Relaxed structures: Fm-3m SrF2(111) on R-3m NaYS2(0001)

2 cells of SrF2(111) on 2 of NaYS2(0001), with [10-1] along [11-20]; the film is strained by −3.0% and −3.0% in the plane and +2.9% along its normal. The learned potential PET-MAD placed the film on the substrate, for up to three pairs of terminations. DFT then relaxed up to 6 Å on each side of the interface, with the rest of the substrate held and the rest of the film rigid, and the same atoms of each slab alone.

The interface (24 F, 6 Na, 12 S, 12 Sr and 6 Y atoms), relaxed in r2SCAN+rVV10:
60
Lattice="-1.9793 3.4283 0 -5.9381 -3.4283 0 0 0 53.76" pbc="T T F"
Na -3.988 -0.017 7.294
S -1.995 -1.152 8.643
S -5.93 -1.136 8.704
Y -3.981 -2.298 10.222
Y -1.961 1.151 10.156
S -3.938 0.014 11.697
S -0.023 -0.012 11.699
Na -5.938 -1.143 13.474
Na -1.979 -1.143 13.474
S -3.959 -2.286 15.237
S -1.979 1.143 15.237
Y -3.959 0 16.752
Y 0 0 16.752
S -5.938 -1.143 18.267
S -1.979 -1.143 18.267
Na -3.959 -2.286 20.03
Na -1.979 1.143 20.03
S -3.97 -0.006 21.815
S -0.013 -0.007 21.793
Y -5.972 -1.162 23.315
Y -1.974 -1.139 23.321
S -3.99 -2.303 24.802
S -1.981 1.143 24.86
Na -4.016 -0.034 26.171
F -1.986 -1.136 27.505
F -5.624 -0.954 27.649
Sr -1.774 1.271 28.194
Sr -3.822 -2.199 28.621
F -5.848 -3.366 29.254
F -3.719 0.147 29.349
F -1.79 1.262 30.937
F -3.804 -2.186 31.02
Sr -5.793 -3.334 31.844
Sr -3.765 0.122 31.868
F -5.769 -1.035 32.743
F -1.81 -1.035 32.743
F -5.771 -3.319 34.393
F -3.792 0.109 34.393
Sr -5.771 -1.034 35.284
Sr -1.812 -1.034 35.284
F -3.789 -2.178 36.175
F -1.81 1.251 36.175
F -5.771 -1.034 37.824
F -1.812 -1.034 37.824
Sr -3.791 -2.177 38.716
Sr -1.812 1.251 38.716
F -5.769 -3.321 39.606
F -3.789 0.108 39.606
F -3.792 -2.177 41.256
F -1.812 1.252 41.256
Sr -5.77 -3.319 42.15
Sr -3.791 0.109 42.15
F -5.77 -1.036 43.044
F -1.811 -1.036 43.044
F -5.771 -3.323 44.661
F -3.792 0.105 44.661
Sr -5.77 -1.037 45.562
Sr -1.811 -1.038 45.562
F -3.791 -2.182 46.452
F -1.812 1.247 46.452

The strained slab of Fm-3m SrF2(111) alone (24 F and 12 Sr atoms), relaxed in r2SCAN+rVV10:
36
Lattice="-1.9793 3.4283 0 -5.9381 -3.4283 0 0 0 32" pbc="T T F"
F -5.787 -1.045 6.548
F -1.828 -1.044 6.548
Sr -3.808 -2.188 7.438
Sr -1.829 1.241 7.439
F -5.786 -3.329 8.34
F -3.809 0.099 8.34
F -3.809 -2.187 9.955
F -1.83 1.242 9.955
Sr -3.81 0.1 10.849
Sr -5.789 -3.328 10.85
F -5.79 -1.042 11.743
F -1.831 -1.042 11.743
F -5.792 -3.326 13.393
F -3.813 0.102 13.393
Sr -5.791 -1.041 14.284
Sr -1.833 -1.041 14.284
F -3.81 -2.185 15.175
F -1.831 1.244 15.175
F -5.792 -1.041 16.825
F -1.833 -1.041 16.825
Sr -3.812 -2.184 17.716
Sr -1.833 1.244 17.716
F -5.79 -3.327 18.606
F -3.81 0.101 18.606
F -3.813 -2.183 20.256
F -1.833 1.245 20.256
Sr -5.791 -3.326 21.151
Sr -3.811 0.102 21.151
F -5.791 -1.043 22.045
F -1.832 -1.043 22.045
F -5.792 -3.33 23.661
F -3.812 0.098 23.661
Sr -5.791 -1.044 24.563
Sr -1.832 -1.044 24.563
F -3.812 -2.188 25.452
F -1.833 1.24 25.452
